Relaxed structures from a DFT study of these cases:
- an O vacancy with added N near the interface of amorphous HfO2 on amorphous In3GaZn2O8
- an O vacancy near the interface of amorphous HfO2 on amorphous In3GaZn2O8

They can include metastable forms and reference structures, such as a clean host or a free molecule. Learned potentials proposed many of the starting structures, and made any amorphous part.

A periodic cell (Ga10Hf40In30NO159Zn20, charge +1, net moment 2 μB), relaxed in r2SCAN:
260
Lattice="11 0 0 0 11 0 0 0 26.6804" pbc="T T T"
O 4.313 5.739 0.34
In 1.716 9.257 0.261
O 5.04 0.017 0.526
Ga 0.826 4.096 0.722
O 3.457 8.258 0.741
In 9.604 1.843 0.933
O 10.503 5.406 0.914
Zn 5.013 1.881 1.081
O 0.397 7.784 1.121
O 6.96 5.316 1.434
Zn 6.892 7.412 1.427
O 7.399 9.644 1.476
O 8.844 7.345 1.602
In 9.6 9.399 1.792
O 0.537 2.639 1.88
O 0.683 10.204 1.907
In 1.825 0.963 1.994
O 1.912 5.016 2.039
In 4.847 9.503 1.959
In 3.641 6.502 2.123
Zn 7.193 0.432 2.216
In 8.845 5.28 2.314
O 3.519 2.162 2.429
Zn 5.879 4.117 2.436
Ga 0.712 6.455 2.392
O 9.208 0.415 2.472
O 6.362 2.269 2.529
O 9.078 3.213 2.735
O 5.37 7.603 2.775
O 3.112 10.414 2.93
Zn 2.99 3.792 3.325
O 2.091 7.319 3.31
O 4.562 5.005 3.493
O 5.782 10.713 3.537
O 10.514 5.864 3.666
In 1.542 9.243 3.712
Zn 4.241 0.858 3.792
In 10.928 3.483 3.891
O 10.264 9.087 3.894
Zn 7.711 2.41 3.955
O 0.646 1.329 4.121
O 7.906 5.633 4.244
In 9.954 0.138 4.499
In 5.78 6.575 4.662
In 9.242 7.378 4.676
O 1.835 3.763 4.914
O 7.282 8.095 4.889
O 8.019 0.692 4.957
In 6.65 9.955 5.308
O 3.458 1.329 5.461
O 9.836 3.652 5.641
O 7.083 3.097 5.683
O 3.853 6.89 5.692
Ga 8.109 4.65 5.848
O 1.877 9.25 5.763
In 1.492 1.638 6.007
In 2.633 5.256 6.224
O 4.737 9.72 6.319
O 6.323 5.503 6.366
O 10.787 0.167 6.468
O 9.91 7.983 6.549
Ga 3.371 8.45 6.538
Ga 4.255 0.43 6.849
Zn 5.524 3.601 6.864
Zn 0.338 9.245 6.93
In 7.651 1.431 6.974
O 7.476 10.353 7.198
O 5.572 1.575 7.37
O 8.841 5.341 7.428
O 3.821 4.187 7.495
O 1.027 5.542 7.453
In 10.58 4.015 7.678
O 0.959 2.294 7.927
Ga 9.162 7.083 7.928
N 2.846 0.316 8.129
O 9.134 2.333 8.07
Zn 6.38 6.061 8.176
O 2.857 8.095 8.28
In 10.36 0.585 8.531
O 7.548 7.555 8.745
O 6.342 4.073 8.791
O 0.485 9.758 8.839
Zn 1.479 6.724 8.962
In 7.026 9.667 9.077
O 10.428 7.022 9.281
Zn 5.428 1.311 9.393
Zn 2.113 1.928 9.455
In 4.314 4.452 9.548
O 4.977 10.387 9.588
O 7.304 1.221 9.66
In 8.029 3.361 9.747
In 2.567 9.69 9.664
O 9.053 10.037 9.716
O 10.06 4.242 9.79
O 5.285 6.408 9.83
O 3.994 2.426 9.899
O 2.648 5.648 10.227
Ga 10.483 8.802 10.248
O 10.464 1.202 10.498
O 1.34 8.051 10.699
O 2.322 0.436 10.809
Ga 9.809 5.907 10.775
In 7.023 7.057 11.004
O 6.646 9.089 11.144
In 8.539 0.565 11.228
O 1.657 2.953 11.166
O 8.02 5.251 11.16
In 3.793 7.15 11.152
O 9.171 7.663 11.328
In 10.606 3.03 11.601
O 3.573 9.127 11.6
Ga 5.165 10.128 11.575
O 8.5 2.684 11.752
Zn 0.755 0.384 11.891
In 3.601 1.923 11.971
O 4.061 4.078 12.083
In 2.031 4.784 12.105
O 10.806 9.687 12.074
O 5.461 0.892 12.22
O 10.879 5.236 12.167
O 5.429 6.752 12.552
In 1.338 8.335 12.799
Zn 8.053 4.201 12.901
O 8.074 10.703 13.025
In 9.132 8.803 13.107
O 10.81 1.518 13.16
O 2.611 6.595 13.156
Ga 4.995 5.094 13.271
O 2.621 0.999 13.584
O 5.217 9.856 13.665
O 6.4 4.072 13.79
O 1.231 3.919 13.941
O 10.709 7.491 13.866
Zn 5.88 8.049 14.001
O 7.731 7.693 14.064
Hf 6.372 0.426 14.227
O 9.207 4.572 14.405
Hf 10.973 5.578 14.383
Zn 3.391 10.364 14.351
Zn 9.783 0.721 14.696
Hf 1.189 2.026 14.707
O 2.25 8.763 14.668
O 4.319 5.298 14.998
O 5.195 1.927 15.086
O 8.083 0.426 15.4
Hf 3.144 6.994 15.361
O 0.49 10.941 15.371
Zn 8.288 6.719 15.575
O 10.44 2.425 15.676
O 4.9 7.983 15.676
Hf 5.821 3.893 15.774
O 1.487 5.913 15.826
O 2.464 2.391 16.233
O 5.855 10.765 16.177
O 9.996 5.95 16.252
O 3.111 10.722 16.293
O 7.483 2.797 16.371
Hf 9.25 3.862 16.437
O 6.95 5.451 16.377
Hf 1.36 9.738 16.679
Hf 4.341 1.208 16.853
O 7.642 7.949 17.046
Hf 5.815 8.943 17.212
Hf 7.79 0.918 17.328
O 4.667 3.406 17.346
O 2.506 7.832 17.28
O 10.801 8.291 17.371
O 0.136 4.118 17.596
Hf 0.645 6.419 17.659
O 9.485 10.689 17.661
Hf 2.016 3.322 17.923
O 9.237 2.086 18.249
O 8.62 4.653 18.217
O 5.944 1.277 18.319
Hf 7.07 6.026 18.35
Hf 9.043 8.812 18.336
O 5.304 7.393 18.429
O 4.491 9.911 18.528
O 7.228 10.032 18.525
O 1.289 10.673 18.473
O 3.361 1.884 18.678
O 2.186 5.192 18.716
O 0.891 2.138 19.127
Hf 10.481 0.569 19.235
Hf 5.237 3.003 19.445
Hf 10.044 3.686 19.438
O 5.977 4.822 19.353
Hf 3.599 8.156 19.37
O 10.673 5.882 19.502
O 8.336 7.196 19.491
O 1.483 7.728 19.736
O 10.008 9.489 19.999
Hf 5.904 10.71 20.044
Hf 2.501 0.673 20.09
O 6.825 2.439 20.507
Hf 1.52 5.788 20.64
O 4.516 1.042 20.733
O 9.821 1.948 20.709
O 8.713 4.509 20.741
O 3.619 6.589 20.657
O 2.717 9.708 20.736
O 5.087 9.048 20.918
O 0.635 0.186 21.007
O 0.488 3.998 21.032
O 4.278 3.694 21.137
Hf 9.285 6.36 21.144
Hf 0.7 9.079 21.193
O 7.336 10.675 21.392
O 2.296 1.927 21.714
O 0.094 6.988 21.883
Hf 7.48 3.487 21.995
Hf 0.316 2.149 22.078
O 8.017 7.622 22.096
Hf 4.389 5.496 22.21
O 6.401 5.206 22.389
O 2.252 5.642 22.536
Hf 3.902 9.136 22.593
Hf 4.142 2.152 22.651
Hf 8.2 9.534 22.669
O 1.957 8.566 22.825
O 10.214 9.41 22.801
O 4.181 0.033 23.122
O 8.844 5.381 23.092
O 6.179 2.362 23.259
O 8.882 2.616 23.282
O 4.798 7.37 23.284
O 4.027 4.057 23.62
O 0.598 0.677 23.728
O 0.43 3.257 23.806
Hf 7.241 6.594 23.805
Hf 1.341 6.87 23.823
O 7.262 8.654 24.271
O 8.602 10.925 24.268
Hf 9.716 4.204 24.533
O 3.207 1.845 24.564
Hf 7.507 1.71 24.684
Hf 10.5 10.257 24.692
O 6.117 0.191 24.932
O 10.916 5.914 24.903
O 3.724 9.199 24.871
O 5.739 5.79 25.011
O 2.789 6.303 25.055
O 0.571 8.507 25.242
Hf 4.109 0.122 25.265
Hf 1.165 1.902 25.267
O 8.042 3.508 25.506
O 8.383 6.278 25.509
Hf 3.86 4.315 25.59
Hf 4.466 7.38 25.598
Hf 7.27 9.887 26.071
O 10.826 0.58 26.204
O 10.591 3.137 26.183
O 9.279 9.154 26.226
O 2.164 3.522 26.281
Zn 6.761 4.696 26.304
Hf 10.022 7.122 26.343
O 5.288 3.152 26.365
O 2.364 0.319 26.512
O 6.021 8.295 26.561
O 7.899 0.963 26.661

A periodic cell (Ga10Hf40In30NO159Zn20, charge +3, net moment 2 μB), relaxed in r2SCAN:
260
Lattice="11 0 0 0 11 0 0 0 26.6804" pbc="T T T"
O 7.89 0.956 -0.002
In 1.717 9.249 0.254
O 4.318 5.746 0.36
O 5.028 0.032 0.535
Ga 0.829 4.097 0.715
O 3.458 8.264 0.756
In 9.614 1.847 0.915
O 10.503 5.402 0.921
Zn 4.969 1.887 1.082
O 0.409 7.772 1.127
O 6.963 5.345 1.433
Zn 6.902 7.433 1.441
O 7.385 9.638 1.486
O 8.856 7.349 1.668
In 9.6 9.4 1.78
O 0.54 2.644 1.88
O 0.68 10.192 1.909
In 1.815 0.954 1.961
O 1.918 5.014 2.041
In 4.851 9.508 1.951
Zn 7.18 0.477 2.11
In 3.637 6.522 2.131
In 8.839 5.265 2.307
O 9.204 0.412 2.437
Zn 5.831 4.137 2.355
Ga 0.714 6.446 2.393
O 3.499 2.152 2.461
O 6.345 2.299 2.498
O 9.082 3.21 2.746
O 5.367 7.614 2.795
O 3.103 10.409 2.932
Zn 2.979 3.806 3.304
O 2.084 7.3 3.348
O 4.563 5.007 3.504
O 5.768 10.76 3.512
O 10.529 5.821 3.668
In 1.547 9.235 3.709
Zn 4.193 0.85 3.794
Zn 7.666 2.44 3.914
In 10.93 3.496 3.875
O 10.275 9.093 3.912
O 0.631 1.329 4.098
O 7.93 5.599 4.283
In 9.943 0.151 4.441
In 5.797 6.545 4.644
In 9.256 7.361 4.618
O 8.014 0.72 4.892
O 1.848 3.72 4.928
O 7.302 8.056 4.871
In 6.701 9.932 5.185
O 3.377 1.2 5.533
O 7.117 3.129 5.683
O 9.888 3.634 5.685
O 3.884 6.862 5.742
O 1.87 9.255 5.783
Ga 8.174 4.64 5.882
In 1.425 1.633 5.976
In 2.656 5.226 6.198
O 4.785 9.621 6.233
O 6.354 5.533 6.419
O 10.716 0.176 6.46
O 9.915 7.866 6.532
Ga 3.345 8.425 6.544
Ga 4.422 0.354 6.709
Zn 0.252 9.23 6.846
In 7.724 1.429 6.889
Zn 5.567 3.639 6.856
O 7.501 10.347 7.087
O 5.627 1.574 7.269
O 1.056 5.492 7.449
O 3.87 4.216 7.505
O 8.819 5.219 7.562
In 10.645 3.966 7.688
O 0.991 2.202 7.941
Ga 9.168 6.998 7.927
O 9.101 2.315 8.145
Zn 6.159 6.362 8.055
O 2.862 8.055 8.313
N 3.787 10.836 8.511
In 10.393 0.594 8.559
O 7.571 7.584 8.713
O 0.472 9.737 8.759
O 6.276 3.75 8.908
Zn 1.48 6.668 8.938
In 7.227 9.736 9
O 4.782 10.62 9.237
Zn 5.674 1.805 9.312
O 10.429 7.025 9.292
Zn 2.051 2.042 9.525
O 7.213 0.818 9.643
In 4.286 4.458 9.57
In 8.162 3.604 9.672
In 2.334 9.577 9.725
O 10.204 4.272 9.818
O 5.318 6.369 9.783
O 9.153 10.039 9.762
O 3.969 2.407 9.876
O 2.651 5.682 10.249
Ga 10.463 8.787 10.288
O 10.474 1.229 10.525
O 2.239 0.426 10.682
Ga 9.875 5.953 10.812
O 1.256 8.026 10.766
O 6.408 9.094 10.847
In 7.053 7.104 10.951
O 8.077 5.303 11.118
In 8.545 0.613 11.242
In 3.837 7.163 11.153
O 1.676 2.965 11.256
O 9.148 7.707 11.354
O 3.624 9.173 11.456
O 8.459 2.728 11.628
In 10.609 3.045 11.654
Ga 5.211 10.084 11.809
Zn 0.774 0.409 11.943
In 3.604 1.918 11.94
O 4.095 4.102 12.038
O 10.817 9.709 12.14
O 5.43 0.876 12.225
In 2.06 4.811 12.151
O 10.902 5.259 12.201
O 5.487 6.772 12.51
Zn 8.063 4.194 12.882
In 1.302 8.32 12.869
O 7.931 10.623 12.934
O 2.672 6.64 13.125
O 10.762 1.536 13.189
Ga 5.032 5.103 13.244
In 9.143 8.834 13.169
O 2.57 0.952 13.503
O 5.21 9.81 13.707
O 6.416 4.061 13.764
O 10.685 7.477 13.904
O 1.246 3.924 13.958
O 7.746 7.672 14.065
Zn 5.899 7.98 14.072
Hf 6.382 0.427 14.28
O 9.222 4.51 14.392
Hf 10.959 5.558 14.418
Zn 3.353 10.384 14.389
Hf 1.207 2.031 14.72
O 2.268 8.751 14.684
Zn 9.839 0.719 14.8
O 4.341 5.308 14.962
O 5.18 1.915 15.071
O 8.11 0.39 15.372
Hf 3.154 6.992 15.39
O 0.539 10.93 15.37
Zn 8.292 6.721 15.602
O 10.487 2.418 15.715
O 4.908 7.974 15.706
Hf 5.83 3.888 15.763
O 1.488 5.914 15.829
O 2.486 2.393 16.228
O 5.877 10.767 16.185
O 7.485 2.76 16.331
O 9.982 5.925 16.257
O 3.126 10.722 16.308
O 6.957 5.434 16.377
Hf 9.242 3.839 16.458
Hf 1.371 9.72 16.72
Hf 4.35 1.214 16.876
O 7.644 7.945 17.052
Hf 5.82 8.941 17.25
Hf 7.795 0.9 17.334
O 4.7 3.397 17.338
O 2.513 7.836 17.283
O 10.806 8.279 17.374
O 0.132 4.121 17.605
Hf 0.649 6.407 17.682
O 9.494 10.682 17.651
Hf 2.004 3.317 17.928
O 9.227 2.083 18.238
O 8.61 4.637 18.221
O 5.958 1.274 18.324
Hf 9.05 8.803 18.346
Hf 7.069 6.019 18.363
O 5.311 7.39 18.446
O 4.498 9.916 18.539
O 7.237 10.031 18.533
O 1.296 10.666 18.485
O 3.365 1.89 18.68
O 2.189 5.182 18.717
O 0.887 2.128 19.123
Hf 10.48 0.564 19.245
O 5.977 4.823 19.369
Hf 3.609 8.156 19.406
Hf 5.243 3.004 19.459
Hf 10.041 3.683 19.452
O 10.673 5.878 19.507
O 8.34 7.188 19.494
O 1.491 7.719 19.736
O 10.014 9.488 19.999
Hf 2.506 0.673 20.103
Hf 5.909 10.715 20.064
O 6.826 2.43 20.515
O 4.516 1.042 20.738
O 9.819 1.943 20.705
O 8.711 4.507 20.748
Hf 1.525 5.78 20.654
O 3.62 6.58 20.668
O 2.718 9.707 20.747
O 5.085 9.046 20.925
O 0.636 0.184 21.009
O 0.489 3.99 21.032
O 4.283 3.69 21.148
Hf 9.286 6.356 21.157
Hf 0.703 9.073 21.203
O 7.345 10.675 21.401
O 2.296 1.925 21.721
O 0.1 6.981 21.885
Hf 7.479 3.482 22.003
Hf 0.314 2.141 22.083
O 8.015 7.618 22.101
Hf 4.395 5.49 22.226
O 6.405 5.201 22.401
O 2.254 5.632 22.547
Hf 3.902 9.133 22.608
Hf 4.143 2.151 22.662
Hf 8.203 9.528 22.676
O 1.957 8.561 22.832
O 10.216 9.406 22.802
O 4.189 0.031 23.128
O 8.848 5.381 23.1
O 6.183 2.357 23.271
O 8.886 2.61 23.284
O 4.798 7.369 23.295
O 4.032 4.052 23.633
O 0.602 0.671 23.728
O 0.435 3.253 23.806
Hf 7.243 6.588 23.812
Hf 1.346 6.863 23.831
O 7.267 8.645 24.279
O 8.605 10.914 24.282
Hf 9.72 4.196 24.532
O 3.211 1.839 24.572
Hf 7.51 1.701 24.687
Hf 10.507 10.252 24.693
O 6.121 0.181 24.941
O 10.919 5.908 24.91
O 3.715 9.196 24.882
O 5.738 5.79 25.018
O 2.791 6.297 25.07
O 0.568 8.498 25.247
Hf 4.113 0.118 25.268
Hf 1.172 1.901 25.262
O 8.051 3.494 25.517
O 8.384 6.273 25.527
Hf 3.861 4.325 25.601
Hf 4.468 7.38 25.605
Hf 7.275 9.87 26.065
O 10.829 0.58 26.204
O 10.6 3.139 26.181
O 9.283 9.141 26.24
O 2.173 3.513 26.291
Zn 6.783 4.707 26.298
Hf 10.033 7.111 26.345
O 5.288 3.18 26.404
O 2.363 0.315 26.518
O 6.018 8.297 26.57

A periodic cell (Ga10Hf40In30NO159Zn20, charge +1), relaxed in r2SCAN:
260
Lattice="11 0 0 0 11 0 0 0 26.6804" pbc="T T T"
O 4.323 5.735 0.343
In 1.73 9.247 0.257
O 5.05 0.009 0.523
Ga 0.841 4.084 0.717
O 3.472 8.253 0.742
In 9.62 1.834 0.923
O 10.521 5.394 0.907
Zn 5.005 1.866 1.105
O 0.419 7.765 1.108
O 6.978 5.324 1.429
Zn 6.91 7.415 1.437
O 7.409 9.63 1.478
O 8.867 7.336 1.608
In 9.619 9.385 1.783
O 0.565 2.624 1.871
O 0.701 10.182 1.906
In 1.84 0.942 2
O 1.932 4.997 2.037
In 4.858 9.5 1.959
In 3.659 6.498 2.127
Zn 7.204 0.435 2.182
In 8.862 5.264 2.304
O 9.228 0.398 2.445
Zn 5.889 4.118 2.415
Ga 0.73 6.438 2.379
O 3.543 2.118 2.492
O 6.412 2.284 2.473
O 9.115 3.202 2.72
O 5.381 7.601 2.78
O 3.119 10.386 2.939
Zn 3.012 3.784 3.316
O 2.102 7.3 3.307
O 4.582 4.995 3.486
O 5.783 10.736 3.516
O 10.544 5.832 3.657
In 1.559 9.219 3.728
Zn 4.198 0.797 3.879
Zn 7.726 2.413 3.915
In 10.959 3.474 3.88
O 10.287 9.068 3.89
O 0.671 1.3 4.096
O 7.941 5.608 4.244
In 9.969 0.125 4.466
In 5.791 6.568 4.67
In 9.269 7.351 4.653
O 7.318 8.072 4.837
O 8.033 0.686 4.897
O 1.87 3.712 4.918
In 6.682 9.93 5.243
O 3.426 1.143 5.595
O 7.123 3.101 5.643
O 9.883 3.612 5.647
O 3.854 6.853 5.679
Ga 8.153 4.634 5.846
O 1.892 9.223 5.78
In 1.475 1.607 5.992
In 2.647 5.23 6.22
O 4.812 9.589 6.251
O 10.755 0.151 6.448
O 6.351 5.488 6.365
O 9.925 7.918 6.54
Ga 3.379 8.403 6.569
Zn 5.55 3.576 6.839
Ga 4.354 0.279 6.917
In 7.715 1.43 6.901
Zn 0.31 9.226 6.887
O 7.53 10.347 7.126
O 5.644 1.559 7.288
O 3.85 4.17 7.484
O 8.854 5.283 7.455
O 1.032 5.457 7.451
In 10.623 3.942 7.693
Ga 9.158 7.039 7.922
O 1.044 2.146 7.962
O 9.157 2.325 8.071
Zn 6.38 6.042 8.167
O 2.808 7.96 8.273
In 10.404 0.602 8.544
N 3.588 10.968 8.577
O 7.551 7.563 8.72
O 6.341 3.999 8.797
O 0.452 9.747 8.793
Zn 1.438 6.657 8.948
In 7.083 9.756 9.009
Zn 2.41 1.632 9.288
Zn 5.567 1.609 9.344
O 10.402 7.008 9.296
O 4.858 10.708 9.425
In 4.27 4.49 9.538
O 7.354 1.12 9.628
In 8.077 3.392 9.73
In 2.406 9.589 9.665
O 9.068 10.026 9.74
O 10.098 4.241 9.801
O 5.295 6.386 9.807
O 4.039 2.499 9.954
O 2.623 5.682 10.253
Ga 10.436 8.794 10.272
O 10.449 1.2 10.516
O 1.228 8.055 10.743
Ga 9.803 5.915 10.795
O 2.286 0.395 10.87
In 7.026 7.118 10.943
O 6.443 9.151 10.92
O 8.014 5.277 11.13
In 3.826 7.14 11.154
In 8.557 0.572 11.253
O 1.684 2.975 11.283
O 9.117 7.689 11.354
O 3.559 9.118 11.495
In 10.639 3.031 11.588
Ga 5.071 10.196 11.593
O 8.502 2.703 11.726
Zn 0.736 0.408 11.926
In 3.53 1.97 11.973
O 4.069 4.149 12.098
O 10.76 9.718 12.125
O 5.405 0.93 12.216
In 2.032 4.817 12.15
O 10.863 5.263 12.194
O 5.474 6.796 12.532
In 1.31 8.361 12.826
Zn 8.064 4.217 12.883
O 7.951 10.651 12.973
O 10.779 1.538 13.193
O 2.629 6.648 13.162
In 9.126 8.823 13.157
Ga 5.031 5.135 13.268
O 2.62 1.037 13.633
O 5.159 9.865 13.628
O 6.421 4.101 13.796
O 10.694 7.512 13.898
O 1.221 3.967 14.001
Zn 5.865 8.08 14.007
O 7.714 7.737 14.108
Hf 6.344 0.429 14.212
O 9.187 4.588 14.419
Hf 10.949 5.596 14.407
Zn 3.359 10.397 14.381
Hf 1.183 2.068 14.714
O 2.236 8.786 14.687
Zn 9.799 0.745 14.76
O 4.333 5.332 14.993
O 5.193 1.945 15.086
O 8.071 0.439 15.369
Hf 3.14 7.011 15.364
O 0.494 10.956 15.394
Zn 8.274 6.725 15.59
O 10.435 2.439 15.711
O 4.891 8.009 15.677
Hf 5.818 3.906 15.77
O 1.477 5.95 15.839
O 2.463 2.406 16.247
O 5.844 10.765 16.159
O 9.982 5.961 16.275
O 3.109 10.733 16.324
O 7.476 2.803 16.372
O 6.949 5.454 16.393
Hf 9.235 3.875 16.451
Hf 1.355 9.746 16.695
Hf 4.337 1.229 16.852
O 7.633 7.953 17.062
Hf 5.809 8.953 17.22
Hf 7.784 0.923 17.316
O 4.673 3.42 17.35
O 2.514 7.849 17.299
O 10.799 8.299 17.382
O 0.13 4.13 17.609
Hf 0.643 6.43 17.678
O 9.481 10.693 17.651
Hf 2.006 3.329 17.936
O 8.61 4.652 18.233
O 5.941 1.282 18.309
O 9.221 2.084 18.259
Hf 9.038 8.817 18.34
Hf 7.062 6.033 18.364
O 5.298 7.393 18.428
O 4.495 9.912 18.54
O 7.226 10.045 18.522
O 1.283 10.675 18.489
O 3.359 1.895 18.684
O 2.186 5.199 18.725
O 0.881 2.137 19.13
Hf 10.471 0.57 19.241
Hf 5.237 3.007 19.445
Hf 10.039 3.684 19.445
O 5.973 4.83 19.375
Hf 3.591 8.155 19.365
O 10.668 5.881 19.515
O 8.337 7.199 19.498
O 1.473 7.724 19.735
O 10.002 9.496 20.002
Hf 2.5 0.671 20.091
Hf 5.907 10.715 20.05
O 6.821 2.432 20.507
O 4.516 1.042 20.733
O 9.817 1.946 20.716
Hf 1.519 5.786 20.65
O 3.615 6.598 20.666
O 2.719 9.704 20.734
O 8.713 4.505 20.751
O 5.096 9.053 20.925
O 0.634 0.185 21.011
O 0.489 3.995 21.035
O 4.275 3.691 21.138
Hf 9.287 6.355 21.15
Hf 0.7 9.078 21.194
O 7.345 10.675 21.392
O 2.297 1.924 21.715
O 0.097 6.984 21.89
Hf 7.48 3.477 21.997
Hf 0.318 2.145 22.08
O 8.016 7.616 22.099
Hf 4.394 5.492 22.209
O 6.405 5.197 22.394
O 2.258 5.634 22.541
Hf 3.909 9.129 22.591
Hf 4.144 2.147 22.651
Hf 8.204 9.528 22.668
O 1.961 8.562 22.821
O 10.218 9.403 22.798
O 4.188 0.026 23.12
O 8.849 5.378 23.096
O 6.183 2.353 23.263
O 8.886 2.611 23.284
O 4.806 7.364 23.288
O 4.035 4.052 23.621
O 0.606 0.67 23.726
O 0.435 3.249 23.807
Hf 7.246 6.586 23.809
Hf 1.351 6.866 23.826
O 7.272 8.647 24.273
O 8.611 10.917 24.265
Hf 9.72 4.197 24.534
O 3.213 1.836 24.561
Hf 7.515 1.699 24.684
Hf 10.509 10.248 24.689
O 6.127 0.178 24.928
O 10.925 5.906 24.899
O 3.728 9.194 24.874
O 5.745 5.779 25.013
O 2.796 6.299 25.059
O 0.58 8.501 25.238
Hf 4.12 0.116 25.264
Hf 1.176 1.893 25.265
O 8.049 3.495 25.512
O 8.392 6.266 25.512
Hf 3.872 4.312 25.592
Hf 4.476 7.375 25.601
Hf 7.279 9.874 26.069
O 10.839 0.568 26.2
O 10.601 3.127 26.18
O 9.289 9.142 26.222
O 2.176 3.514 26.274
Zn 6.769 4.685 26.306
Hf 10.035 7.112 26.339
O 5.284 3.143 26.385
O 2.378 0.316 26.518
O 6.034 8.283 26.561
O 7.911 0.946 26.657
